Relaxed surfaces of MnHf3Se7 (C2/m)

Miller indices refer to the conventional cell with roughly a = 45.6 Å, b = 3.8 Å, c = 6.2 Å, beta = 90.1°. A slab's termination, or an adsorbate's site, needn't be the most stable one. Unless it was free, the lattice is the bulk crystal's, which may come from another functional.

A (001) slab (24 Hf, 8 Mn and 56 Se atoms), relaxed in r2SCAN+rVV10:
88
Lattice="7.5173 0 0 1.8793 22.7662 0 0 0 27.442" pbc="T T F"
Mn 7.517 0.023 8.023
Se 3.759 2.249 9.031
Se 7.517 2.286 8.98
Se 3.78 21.659 8.997
Se 7.496 21.66 8.998
Se 1.881 5.487 9.059
Se 5.636 5.487 9.059
Se 3.759 8.72 9.056
Se 7.517 8.715 9.064
Se 1.879 11.956 9.054
Se 5.638 11.957 9.054
Se 3.758 15.205 9.055
Se 7.519 15.204 9.054
Se 1.879 18.453 9.077
Se 5.638 18.454 9.087
Mn 3.758 0.068 10.462
Hf 1.924 3.293 10.578
Hf 5.593 3.294 10.578
Hf 7.517 6.531 10.626
Hf 3.758 6.57 10.613
Hf 1.874 9.795 10.619
Hf 5.644 9.795 10.619
Hf 3.759 13.036 10.611
Hf 7.517 13.043 10.609
Hf 1.881 16.278 10.624
Hf 5.637 16.281 10.62
Hf 3.75 19.539 10.626
Hf 7.526 19.537 10.627
Mn 1.879 22.626 10.759
Se 7.517 4.343 12.123
Se 5.638 20.636 12.123
Se 1.864 1.118 12.167
Se 5.653 1.118 12.167
Se 3.759 4.375 12.153
Se 1.881 7.631 12.178
Se 5.636 7.631 12.178
Se 3.759 10.879 12.171
Se 7.518 10.878 12.174
Se 1.878 14.113 12.172
Se 5.639 14.113 12.171
Se 3.76 17.357 12.171
Se 7.516 17.357 12.17
Se 1.88 20.527 12.254
Mn 3.759 0.044 13.659
Mn 7.517 0.082 13.783
Se 3.758 2.365 15.188
Se 7.518 2.256 15.319
Se 1.878 5.535 15.271
Se 5.639 5.534 15.272
Se 3.76 8.779 15.27
Se 7.517 8.778 15.271
Se 1.879 12.013 15.271
Se 5.638 12.014 15.268
Se 3.757 15.261 15.264
Se 7.519 15.261 15.264
Se 1.879 18.517 15.289
Se 5.638 18.548 15.319
Se 3.774 21.774 15.275
Se 7.503 21.774 15.275
Mn 3.759 0.265 16.683
Hf 1.888 3.353 16.816
Hf 5.629 3.355 16.815
Hf 3.757 6.614 16.818
Hf 7.518 6.611 16.822
Hf 5.639 9.849 16.833
Hf 1.879 9.856 16.831
Hf 3.764 13.096 16.823
Hf 7.511 13.097 16.823
Hf 1.88 16.322 16.829
Hf 5.638 16.361 16.816
Hf 3.714 19.599 16.864
Hf 7.562 19.598 16.864
Mn 7.518 0.057 16.98
Se 1.858 1.232 18.445
Se 5.659 1.232 18.444
Se 3.759 4.438 18.365
Se 7.517 4.438 18.355
Se 1.88 7.687 18.387
Se 5.636 7.687 18.388
Se 3.759 10.935 18.388
Se 7.518 10.935 18.388
Se 1.879 14.172 18.386
Se 5.638 14.177 18.378
Se 3.757 17.405 18.383
Se 7.519 17.405 18.383
Se 1.879 20.643 18.411
Se 5.638 20.606 18.462
Mn 3.759 0.102 19.419

A (201) slab (12 Hf, 4 Mn and 28 Se atoms, net moment 0.7 μB), relaxed in r2SCAN+rVV10 with the first 19 atoms held:
44
Lattice="3.7587 0 0 1.8793 23.6413 0 0 0 28.5902" pbc="T T F"
Mn 3.759 4.193 11.746
Se 1.879 9.869 11.824
Hf 1.879 14.45 12.18
Se 1.879 19.033 12.528
Se 3.759 6.742 12.676
Hf 3.759 11.319 13.04
Se 3.759 15.907 13.393
Se 1.879 3.551 13.491
Hf 1.879 8.178 13.884
Se 1.879 12.774 14.259
Se 3.759 0.442 14.383
Mn 3.759 5.032 14.741
Se 3.759 9.622 15.099
Se 3.759 20.932 15.224
Hf 1.879 1.886 15.599
Se 1.879 6.513 15.992
Se 1.879 17.798 16.09
Hf 1.879 22.386 16.443
Se 3.759 3.323 16.807
Se 1.879 2.114 7.711
Se 1.879 22.492 8.432
Mn 3.759 3.235 9.017
Se 3.759 19.278 9.24
Hf 1.879 0.329 9.633
Se 1.879 4.784 9.923
Se 1.879 16.109 10.11
Hf 1.879 20.772 10.455
Se 3.759 1.575 11.041
Se 3.759 12.97 10.972
Hf 3.759 17.613 11.294
Se 3.759 22.152 11.697
Se 3.759 14.58 16.897
Hf 3.759 19.258 17.312
Mn 3.759 5.912 17.54
Se 1.88 11.392 17.617
Se 1.879 0.203 17.667
Hf 1.879 16.089 18.116
Se 1.879 20.696 18.538
Hf 3.759 12.924 18.916
Se 3.759 7.884 19.144
Se 3.759 17.484 19.37
Hf 1.88 9.738 19.516
Se 1.88 14.267 20.188
Se 3.759 10.974 20.896

A (100) slab (6 Hf, 2 Mn and 14 Se atoms), relaxed in r2SCAN+rVV10 with the first 12 atoms held:
22
Lattice="3.7587 0 0 0 6.2212 0 0 0 36.6514" pbc="T T F"
Se 1.879 4.486 12.912
Se 0 1.352 14.033
Hf 1.879 6.011 15.102
Se 0 4.445 16.174
Se 1.879 1.337 17.275
Hf 0 5.995 18.348
Se 1.879 4.434 19.425
Se 0 1.327 20.518
Hf 1.879 5.988 21.595
Se 0 4.424 22.668
Se 1.879 1.316 23.769
Hf 0 5.972 24.841
Se 0 1.573 7.516
Mn 1.879 0.134 8.675
Mn 1.879 2.912 8.73
Se 0 4.634 9.53
Se 1.879 1.456 10.925
Hf 0 6.039 11.843
Se 1.879 4.304 25.848
Se 0 1.2 27.046
Hf 1.879 5.69 27.998
Se 0 4.7 29.41

A (71-2) slab (30 Hf, 10 Mn and 70 Se atoms), relaxed in r2SCAN+rVV10:
110
Lattice="9.7577 0 0 -0.4747 24.2211 0 0 0 24.823" pbc="T T F"
Se 2.631 23.613 7.431
Se 0.422 6.329 7.522
Se 8.78 9.805 7.547
Se 1.796 2.86 7.575
Se 7.389 13.279 7.581
Se 6.007 16.735 7.609
Se 4.605 20.097 7.552
Se 6.538 0.683 7.836
Se 5.132 4.162 7.753
Se 3.762 7.679 7.866
Se 2.363 11.149 7.919
Mn 4.995 22.612 7.934
Se 0.971 14.616 7.967
Se 9.324 18.096 7.956
Se 7.868 21.642 8.008
Hf 4.218 1.809 8.106
Hf 2.859 5.303 8.112
Hf 1.464 8.768 8.143
Mn 0.439 22.547 8.147
Hf 0.066 12.232 8.189
Hf 8.436 15.698 8.226
Hf 7.025 19.15 8.24
Se 7.186 7.106 9.744
Se 0.344 0.202 9.781
Se 8.634 3.644 9.757
Se 5.778 10.583 9.759
Se 4.382 14.047 9.783
Se 2.973 17.49 9.797
Se 1.505 20.891 9.804
Mn 7.14 23.596 9.768
Hf 9.596 6.088 10.099
Hf 8.18 9.53 10.111
Hf 6.787 13.002 10.146
Hf 3.962 19.957 10.09
Mn 2.433 23.418 10.142
Hf 1.293 2.66 10.172
Hf 5.373 16.467 10.171
Se 3.794 1.708 10.602
Se 2.332 5.113 10.596
Se 0.896 8.53 10.616
Se 4.913 22.408 10.57
Se 9.245 11.976 10.655
Se 7.842 15.448 10.691
Se 6.418 18.932 10.687
Se 7.261 0.983 11.979
Se 4.325 7.939 12.018
Se 2.918 11.412 12.037
Se 5.771 4.456 12.07
Se 1.511 14.872 12.071
Se 0.086 18.306 12.09
Se 8.387 21.737 12.058
Mn 0 0 12.411
Mn 4.879 0 12.411
Hf 8.227 3.445 12.386
Hf 6.752 6.891 12.399
Hf 5.351 10.375 12.398
Hf 3.932 13.846 12.425
Hf 2.531 17.33 12.424
Hf 1.056 20.776 12.437
Se 9.197 5.915 12.733
Se 0.896 2.484 12.765
Se 7.772 9.35 12.752
Se 6.365 12.809 12.785
Se 4.958 16.282 12.805
Se 3.512 19.765 12.753
Se 2.022 23.238 12.844
Se 2.864 5.289 14.136
Se 1.441 8.773 14.132
Se 0.038 12.245 14.168
Se 8.387 15.691 14.207
Se 6.951 19.108 14.227
Se 5.489 22.513 14.221
Se 4.37 1.813 14.253
Mn 6.85 0.803 14.681
Hf 5.321 4.264 14.733
Hf 3.91 7.754 14.652
Hf 2.496 11.219 14.677
Hf 1.103 14.691 14.712
Hf -0.313 18.133 14.724
Hf 7.99 21.562 14.651
Se 7.778 3.33 15.019
Se 6.31 6.731 15.026
Se 4.9 10.174 15.04
Se 8.939 24.019 15.042
Mn 2.143 0.625 15.055
Se 3.505 13.638 15.064
Se 2.097 17.115 15.079
Se 0.649 20.577 15.066
Hf 2.258 5.071 16.583
Hf 0.847 8.523 16.597
Hf 9.217 11.989 16.634
Mn 8.844 1.674 16.676
Hf 7.819 15.453 16.68
Hf 6.424 18.918 16.711
Hf 5.065 22.412 16.717
Se 1.415 2.579 16.815
Mn 4.288 1.609 16.889
Se -0.042 6.125 16.867
Se 8.312 9.605 16.856
Se 6.92 13.072 16.904
Se 5.521 16.542 16.957
Se 2.745 23.538 16.987
Se 4.151 20.06 17.07
Se 3.276 7.486 17.214
Se 1.894 10.942 17.242
Se 7.487 21.361 17.248
Se 4.678 4.124 17.271
Se 0.503 14.416 17.276
Se 8.861 17.892 17.301
Se 6.652 0.609 17.392

A (401) slab (12 Hf, 4 Mn and 28 Se atoms, net moment 0.2 μB), relaxed in r2SCAN+rVV10 with the first 25 atoms held:
44
Lattice="3.7587 0 0 1.8793 26.0177 0 0 0 29.9138" pbc="T T F"
Mn 3.759 6.023 12.235
Se 3.759 15.914 12.169
Se 1.879 22.151 12.301
Se 3.759 1.475 12.944
Hf 1.879 17.61 13.018
Se 1.879 7.752 13.111
Se 1.879 13.07 13.726
Hf 1.879 3.159 13.794
Se 3.759 19.308 13.862
Se 3.759 24.619 14.487
Se 3.759 4.835 14.638
Hf 3.759 14.762 14.575
Mn 3.759 7.529 14.957
Hf 3.759 0.297 15.338
Se 3.759 10.223 15.275
Se 1.879 16.458 15.426
Hf 1.879 11.899 16.12
Se 1.879 21.769 16.052
Se 1.879 1.988 16.188
Se 1.879 7.306 16.803
Hf 3.759 23.466 16.896
Se 3.759 13.584 16.97
Se 3.759 18.926 17.613
Mn 3.759 9.035 17.679
Se 1.879 25.162 17.744
Se 1.879 24.434 7.464
Se 3.759 1.833 8.472
Hf 3.759 25.961 8.51
Se 3.758 21.56 9.003
Hf 1.879 23.164 9.908
Se 1.879 18.755 10.584
Mn 3.76 2.751 10.759
Se 3.758 24.975 10.808
Se 1.88 4.371 11.234
Hf 3.759 20.406 11.466
Se 1.879 10.502 18.511
Hf 1.879 20.615 18.458
Se 1.879 16.103 19.023
Se 3.759 22.324 19.303
Hf 3.759 17.77 20.04
Se 1.879 19.453 20.872
Se 3.758 13.119 21.016
Hf 1.879 14.83 21.236
Se 3.758 16.478 22.334

A (710) slab (24 Hf, 8 Mn and 56 Se atoms), relaxed in r2SCAN+rVV10:
88
Lattice="6.2212 0 0 -0.1531 26.2934 0 0 0 26.9676" pbc="T T F"
Se 4.987 3.729 7.229
Se 5.06 18.809 7.179
Se 4.864 7.491 7.303
Se 4.9 11.257 7.264
Se 4.806 15.03 7.316
Se 4.609 22.593 7.509
Se 4.489 26.226 7.473
Hf 5.851 1.835 8.686
Hf 5.898 5.624 8.698
Hf 5.872 9.378 8.696
Hf 5.851 13.144 8.691
Hf 5.875 16.889 8.687
Hf 5.849 20.705 8.672
Mn 3.09 24.432 8.684
Mn 5.946 24.441 8.726
Se 1.477 0.057 9.601
Se 1.401 3.74 9.646
Se 1.396 7.508 9.636
Se 1.377 11.269 9.642
Se 1.367 15.026 9.629
Se 1.459 22.533 9.565
Se 1.358 18.797 9.686
Se 4.514 5.613 10.847
Se 4.494 9.375 10.845
Se 4.472 13.127 10.84
Se 4.473 16.893 10.822
Se 4.45 20.581 10.801
Se 4.547 1.858 10.867
Se 4.435 24.427 10.891
Hf -0.004 3.745 11.837
Hf -0.051 11.265 11.846
Hf -0.073 18.778 11.83
Mn 2.902 22.513 11.817
Mn 6.066 22.522 11.816
Hf -0.036 7.502 11.854
Hf -0.082 15.016 11.857
Hf -0.111 26.263 11.86
Se 1.491 5.641 12.945
Se 1.473 9.39 12.941
Se 1.449 13.151 12.936
Se 1.376 24.419 12.948
Se 1.522 1.886 12.956
Se 1.41 16.892 12.956
Se 1.43 20.667 12.951
Se 4.658 -0.002 14.011
Se 4.619 3.74 14.032
Se 4.595 7.501 14.026
Se 4.577 11.25 14.022
Se 4.546 15.004 14.012
Se 4.539 18.765 14.02
Se 4.485 22.517 14.016
Hf 6.15 1.875 15.111
Hf 6.12 5.625 15.121
Hf 6.104 9.389 15.113
Hf 6.072 13.146 15.13
Hf 6.026 16.921 15.107
Hf 5.988 24.406 15.138
Mn 3.013 20.671 15.151
Mn 6.07 20.662 15.152
Se 1.596 3.764 16.128
Se 1.574 7.515 16.122
Se 1.554 11.278 16.121
Se 1.521 15.032 16.101
Se 1.48 18.757 16.076
Se 1.442 26.29 16.146
Se 1.465 22.602 16.167
Se 4.701 1.865 17.339
Se 4.691 5.622 17.325
Se 4.672 9.383 17.332
Se 4.667 13.151 17.321
Se 4.556 24.387 17.282
Se 4.591 16.833 17.367
Se 4.456 20.651 17.403
Mn -0.031 18.743 18.242
Hf 0.193 0.001 18.28
Hf 0.217 3.746 18.276
Hf 0.196 7.513 18.272
Hf 0.17 11.267 18.27
Hf 0.217 15.056 18.281
Mn 2.825 18.752 18.284
Hf 0.066 22.479 18.296
Se 1.425 16.958 19.495
Se 1.306 20.591 19.459
Se 1.262 1.861 19.651
Se 1.169 5.634 19.703
Se 1.204 9.4 19.665
Se 1.081 13.161 19.739
Se 0.855 24.375 19.788

A (20-1) slab (12 Hf, 4 Mn and 28 Se atoms), relaxed in r2SCAN+rVV10 with the first 21 atoms held:
44
Lattice="3.7587 0 0 1.8793 23.5605 0 0 0 28.8402" pbc="T T F"
Hf 3.759 14.149 11.836
Se 1.879 19.791 11.778
Se 1.879 8.514 11.93
Se 3.759 22.922 12.59
Hf 1.879 17.282 12.688
Se 3.759 11.652 12.778
Se 3.759 2.522 13.511
Se 1.879 14.784 13.623
Hf 3.759 20.416 13.558
Mn 0 0 14.42
Se 1.879 5.648 14.368
Se 3.759 17.912 14.472
Se 3.759 8.777 15.217
Hf 1.879 3.145 15.282
Se 1.879 21.038 15.329
Se 1.879 11.908 16.062
Hf 3.759 6.279 16.153
Se 1.879 0.639 16.25
Se 3.759 15.047 16.91
Hf 1.879 9.411 17.004
Se 3.759 3.77 17.062
Se 3.759 4.143 7.361
Se 1.879 7.293 8.316
Mn 3.759 2.147 8.659
Hf 1.879 4.859 9.177
Se 3.759 10.377 9.198
Se 1.879 13.508 10.037
Se 1.879 2.129 10.22
Hf 3.759 7.914 10.159
Se 3.759 16.648 10.889
Se 3.759 5.35 10.998
Hf 1.879 11.038 10.998
Mn 3.759 0.863 11.611
Mn 1.879 22.565 17.443
Se 1.879 18.268 17.71
Se 1.879 6.869 17.928
Hf 3.759 12.61 17.879
Hf 1.879 15.846 18.676
Se 3.759 21.63 18.749
Se 3.759 10.029 18.77
Se 1.879 13.241 19.623
Hf 3.759 19.005 19.583
Se 3.759 16.421 20.442
Se 1.879 19.648 21.188

A (510) slab (24 Hf, 8 Mn and 56 Se atoms), relaxed in r2SCAN+rVV10:
88
Lattice="6.2212 0 0 -0.1531 24.6288 0 0 0 30.0581" pbc="T T F"
Se 5.197 3.365 7.231
Se 4.781 24.239 7.783
Se 4.457 20.545 8.48
Hf 0.054 5.115 8.692
Se 1.266 7.304 8.82
Hf 5.946 1.592 8.992
Se 4.578 16.981 8.961
Se 5.013 13.217 9.091
Hf 5.669 22.55 9.488
Se 1.566 3.472 9.835
Se 4.601 9.528 9.852
Mn 3.066 18.941 9.924
Mn 5.923 18.941 9.965
Se 1.245 24.533 10.191
Hf 5.825 15.271 10.357
Se 4.602 5.611 10.502
Se 1.299 20.939 10.608
Hf 5.827 11.523 10.829
Hf 6.142 7.856 10.992
Se 1.44 17.174 11.02
Se 4.542 1.933 11.099
Se 1.34 13.51 11.58
Se 4.369 22.874 11.641
Se 1.406 9.842 11.945
Hf 6.195 3.954 11.976
Se 4.417 19.211 12.113
Hf 6.193 0.236 12.391
Se 4.436 15.406 12.489
Se 1.475 6.025 12.566
Hf 6.086 21.151 12.882
Se 4.463 11.769 12.976
Se 1.502 2.229 13.228
Se 4.599 8 13.315
Mn 2.894 17.439 13.27
Mn 6.056 17.447 13.265
Hf -0.073 13.74 13.723
Se 1.357 23.179 13.725
Se 4.588 4.264 13.985
Hf 6.121 9.984 14.168
Se 1.372 19.462 14.156
Se 4.597 0.524 14.546
Hf 6.148 6.341 14.643
Se 1.428 15.757 14.609
Se 4.502 21.468 15.001
Se 1.413 12.015 15.057
Hf 6.142 2.513 15.415
Se 4.487 17.726 15.449
Se 1.471 8.331 15.512
Se 4.543 14.021 15.902
Hf 6.015 23.498 15.89
Se 1.48 4.59 16.073
Se 4.558 10.304 16.333
Hf 5.988 19.743 16.335
Se 1.469 0.854 16.743
Se 4.566 6.625 16.831
Mn 3.021 16.044 16.788
Mn 6.08 16.036 16.793
Se 1.452 21.714 17.083
Hf 6.05 12.332 17.176
Se 4.593 2.829 17.492
Se 1.479 18.077 17.569
Hf 6.096 8.618 17.667
Se 1.498 14.272 17.945
Hf 6.094 4.9 18.082
Se 4.508 23.641 18.114
Se 1.546 10.609 18.418
Se 4.575 19.973 18.478
Se 1.526 6.921 18.959
Se 4.475 16.309 19.038
Hf 6.147 0.998 19.066
Hf 0.088 21.96 19.229
Se 4.616 12.544 19.45
Se 1.466 3.243 19.556
Hf 0.09 18.212 19.701
Se 4.67 8.95 19.867
Mn -0.008 14.542 20.093
Mn 2.849 14.542 20.134
Se 4.502 5.382 20.223
Se 1.314 23.955 20.206
Hf 0.246 10.933 20.571
Se 0.902 20.266 20.967
Hf 0.122 7.262 21.066
Se 1.337 16.501 21.097
Se 4.802 1.55 21.239
Hf 6.014 3.739 21.366
Se 1.458 12.938 21.578
Se 1.134 9.244 22.275
Se 0.871 5.489 22.827

A (701) slab (30 Hf, 10 Mn and 70 Se atoms, net moment 2.3 μB), relaxed in r2SCAN+rVV10 with the first 24 atoms held:
110
Lattice="3.7587 0 0 0 63.2164 0 0 0 24.761" pbc="T T F"
Se 1.879 23.475 10.54
Se 0 8.325 12
Se 0 17.367 12
Se 0 26.421 11.992
Se 0 35.432 12.002
Se 0 44.44 11.993
Se 0 53.448 11.981
Se 0 62.537 12
Hf 1.879 1.175 12.384
Hf 1.879 10.183 12.377
Hf 1.879 19.214 12.386
Mn 0 23.736 12.381
Hf 1.879 28.259 12.375
Hf 1.879 37.29 12.384
Hf 1.879 46.298 12.377
Mn 1.879 55.345 12.381
Se 0 3.033 12.768
Se 0 12.041 12.759
Se 0 21.052 12.769
Se 0 30.106 12.761
Se 0 39.148 12.761
Se 0 48.152 12.761
Se 0 57.241 12.78
Se 1.879 23.998 14.221
Se 0 21.706 7.404
Se 0 13.244 7.512
Se 0 25.244 7.514
Se 0 40.157 7.537
Se 0 49.389 7.543
Se 0 58.3 7.544
Se 0 4.174 7.564
Se 0 16.79 7.565
Se 0 31.172 7.551
Se 0 34.761 7.915
Se 0 43.754 7.869
Se 0 61.891 7.931
Se 0 7.759 7.951
Hf 1.879 23.6 7.986
Hf 1.879 14.982 8.13
Mn 0 19.223 8.13
Hf 1.879 42.047 8.131
Mn 1.879 50.972 8.144
Hf 1.879 6.031 8.192
Hf 1.879 33.047 8.168
Se 0 52.724 8.183
Hf 1.879 60.169 8.153
Se 1.879 1.683 9.739
Se 1.879 10.734 9.705
Se 1.879 55.816 9.722
Se 1.879 19.601 9.752
Se 1.879 28.694 9.751
Se 1.879 37.705 9.763
Se 1.879 46.839 9.752
Hf 0 3.495 10.131
Hf 0 30.543 10.112
Hf 0 39.565 10.1
Hf 0 48.701 10.116
Mn 1.879 53.103 10.125
Hf 0 57.639 10.11
Hf 0 12.519 10.186
Mn 0 21.501 10.172
Se 1.879 14.499 10.592
Se 1.879 32.432 10.641
Se 1.879 41.451 10.611
Se 1.879 59.518 10.616
Se 1.879 5.398 10.654
Se 1.879 50.488 10.709
Se 1.879 6.022 14.15
Se 1.879 15.041 14.12
Se 1.879 42.075 14.107
Se 1.879 51.171 14.145
Se 1.879 60.201 14.052
Se 1.879 32.973 14.169
Hf 0 16.93 14.649
Mn 0 25.972 14.589
Hf 0 34.954 14.575
Hf 0 43.978 14.63
Mn 1.879 57.587 14.636
Hf 0 61.988 14.645
Hf 0 7.908 14.661
Hf 0 53.05 14.652
Se 1.879 0.634 15.009
Se 1.879 9.767 14.998
Se 1.879 18.779 15.01
Se 1.879 27.872 15.009
Se 1.879 45.79 15.022
Se 1.879 54.873 15.039
Se 1.879 36.739 15.056
Hf 1.879 5.426 16.63
Hf 1.879 14.426 16.593
Mn 0 28.25 16.631
Hf 1.879 32.49 16.631
Hf 1.879 41.442 16.569
Hf 1.879 50.52 16.608
Se 0 57.966 16.578
Mn 1.879 59.717 16.617
Se 0 12.712 16.846
Hf 1.879 23.873 16.775
Se 0 39.714 16.81
Se 0 48.798 16.83
Se 0 3.719 16.892
Se 0 7.316 17.224
Se 0 16.301 17.21
Se 0 22.229 17.247
Se 0 30.683 17.196
Se 0 34.229 17.249
Se 0 43.299 17.197
Se 0 52.389 17.217
Se 0 61.3 17.218
Se 0 25.767 17.357

A (711) slab (24 Hf, 8 Mn and 56 Se atoms), relaxed in r2SCAN+rVV10 with the first 29 atoms held:
88
Lattice="7.2684 0 0 -0.5966 25.4333 0 0 0 27.0251" pbc="T T F"
Hf 3.332 2.975 12.067
Hf 4.291 6.601 12.067
Hf 5.256 10.226 12.071
Hf 6.214 13.853 12.071
Hf -0.112 17.489 12.066
Mn 0.841 21.13 12.069
Hf 1.793 24.772 12.072
Se 1.02 3.578 13.26
Se 1.983 7.208 13.264
Se 2.946 10.83 13.266
Se 3.905 14.453 13.265
Se 4.858 18.076 13.259
Se 5.765 21.758 13.252
Se -0.513 25.365 13.264
Mn 3.503 20.413 13.509
Se 3.698 0.941 13.753
Se 4.657 4.563 13.752
Se 5.62 8.186 13.753
Se 6.583 11.815 13.758
Se 0.251 15.462 13.754
Se 1.242 19.069 13.766
Se 2.148 22.75 13.758
Hf 1.389 1.54 14.946
Hf 2.347 5.167 14.947
Hf 5.213 16.055 14.945
Mn 6.166 19.696 14.949
Hf 3.312 8.792 14.951
Hf 4.271 12.419 14.951
Hf -0.15 23.337 14.952
Se 5.436 6.297 7.409
Se 6.392 9.918 7.421
Se 0.028 13.553 7.429
Se 1.042 17.155 7.411
Se 4.839 2.521 7.481
Se 2.11 20.795 7.473
Hf 1.667 18.937 9.097
Hf 5.207 4.541 9.159
Hf 6.05 8.127 9.156
Hf 6.986 11.73 9.155
Hf 0.664 15.333 9.161
Hf 4.494 1.046 9.442
Mn 2.442 22.258 9.369
Se 2.126 1.416 10.266
Se 2.962 5.018 10.303
Se 3.848 8.647 10.349
Se 6.738 19.536 10.299
Se 4.794 12.267 10.36
Se 5.747 15.897 10.358
Se 0.362 23.258 10.376
Se 4.018 24.085 10.374
Se 6.603 6.004 10.837
Se 0.25 9.601 10.829
Se 1.207 13.23 10.818
Se 2.136 16.868 10.829
Mn 5.452 21.842 10.761
Se 3.257 20.392 10.9
Se 5.761 2.483 11.026
Se 4.855 23.96 16.041
Se 6.374 2.148 16.094
Se 0.09 5.764 16.11
Se 3.794 20.361 16.085
Se 1.068 9.388 16.185
Se 2.097 12.985 16.241
Se 2.978 16.488 16.324
Se 6.606 17.626 16.488
Se 3.768 6.706 16.638
Se 4.771 10.314 16.625
Se 5.794 13.923 16.563
Mn 1.635 18.87 16.605
Se 0.299 21.344 16.621
Se 2.782 3.109 16.651
Se 1.222 24.941 16.658
Hf 5.312 21.778 17.747
Hf 6.837 0.042 17.795
Hf 0.556 3.681 17.815
Hf 1.576 7.32 17.84
Hf 2.615 10.93 17.874
Hf 3.749 14.549 17.957
Mn 3.87 18.004 18.385
Mn 6.673 17.853 19.021
Se 1.666 18.775 19.121
Se 0.122 1.847 19.517
Se 1.046 5.488 19.536
Se 5.255 19.907 19.45
Se 5.655 23.657 19.466
Se 2.251 9.042 19.568
Se 3.206 12.679 19.62
Se 4.954 16.045 19.623

A (511) slab (24 Hf, 8 Mn and 56 Se atoms), relaxed in r2SCAN+rVV10 with the first 42 atoms held:
88
Lattice="7.2684 0 0 -2.5403 24.1711 0 0 0 29.6519" pbc="T T F"
Mn -1.609 16.604 12.014
Se 5.114 5.033 12.199
Se 0.514 0.4 12.258
Hf 4.707 12.989 12.445
Se 4.151 1.436 12.629
Se 4.305 20.951 12.696
Hf 3.764 9.379 12.884
Se 3.315 17.368 13.114
Se 0.651 22.011 13.062
Hf 2.806 5.778 13.315
Mn 1.053 16.064 13.529
Se -0.302 18.414 13.499
Se 2.408 13.714 13.56
Hf 1.841 2.178 13.743
Se -1.208 14.76 13.945
Se 1.455 10.117 13.997
Hf -1.658 22.749 14.175
Se 0.496 6.52 14.43
Se 5.07 11.176 14.362
Hf 4.668 19.139 14.614
Se 4.133 7.557 14.801
Se 6.801 2.923 14.86
Mn 3.716 15.523 15.044
Se 3.17 3.952 15.229
Se 3.299 23.49 15.288
Hf 2.763 11.908 15.475
Se 2.207 0.355 15.659
Se 2.361 19.87 15.726
Hf 1.821 8.298 15.914
Se 1.371 16.287 16.144
Se -1.293 20.93 16.092
Hf 0.862 4.697 16.346
Se 5.023 17.333 16.529
Se 0.464 12.633 16.59
Mn -0.89 14.983 16.559
Hf -0.103 1.097 16.773
Se -0.488 9.036 17.027
Se 4.116 13.679 16.975
Hf 3.667 21.668 17.205
Se 3.126 10.095 17.392
Se 5.821 5.439 17.46
Hf 2.724 18.058 17.644
Se -0.419 15.767 7.584
Se 5.975 12.086 7.933
Se 5.035 8.486 8.367
Se 3.963 4.921 8.788
Se 3.193 1.276 9.215
Mn 0.048 17.476 9.271
Hf -0.777 14.113 9.394
Se -0.899 22.076 9.667
Hf 5.537 10.5 9.86
Se 5.136 18.421 10.12
Se 1.505 19.348 10.075
Hf 4.576 6.886 10.282
Se 4.269 14.793 10.519
Mn 2.855 17.327 10.617
Hf 3.642 3.283 10.71
Se 3.312 11.195 10.951
Se 0.8 15.664 11.001
Hf 0.15 23.831 11.136
Se 2.361 7.605 11.384
Se -0.312 12.209 11.383
Hf -0.607 20.2 11.374
Se 1.419 4.005 11.807
Se 6.029 8.628 11.803
Se 4.874 1.839 17.919
Se 2.226 6.479 17.891
Mn 1.577 14.345 18.175
Se 1.282 2.868 18.306
Se 1.344 22.447 18.307
Hf 0.988 10.805 18.525
Se 0.334 18.962 18.458
Se -2.232 23.434 18.749
Hf 0 7.191 18.943
Se 3.976 19.865 19.237
Hf 6.349 3.596 19.391
Mn 4.144 14.059 19.447
Se -0.814 15.155 19.471
Se 2.858 16.369 19.728
Hf 5.381 0.015 19.825
Se 2.177 12.633 20.022
Hf 0.525 17.231 20.227
Hf 1.736 20.663 20.206
Se 0.457 9.248 20.448
Se -0.368 5.585 20.888
Se 5.992 1.955 21.332
Se 2.382 22.516 21.761
Se 0.865 18.93 22.018
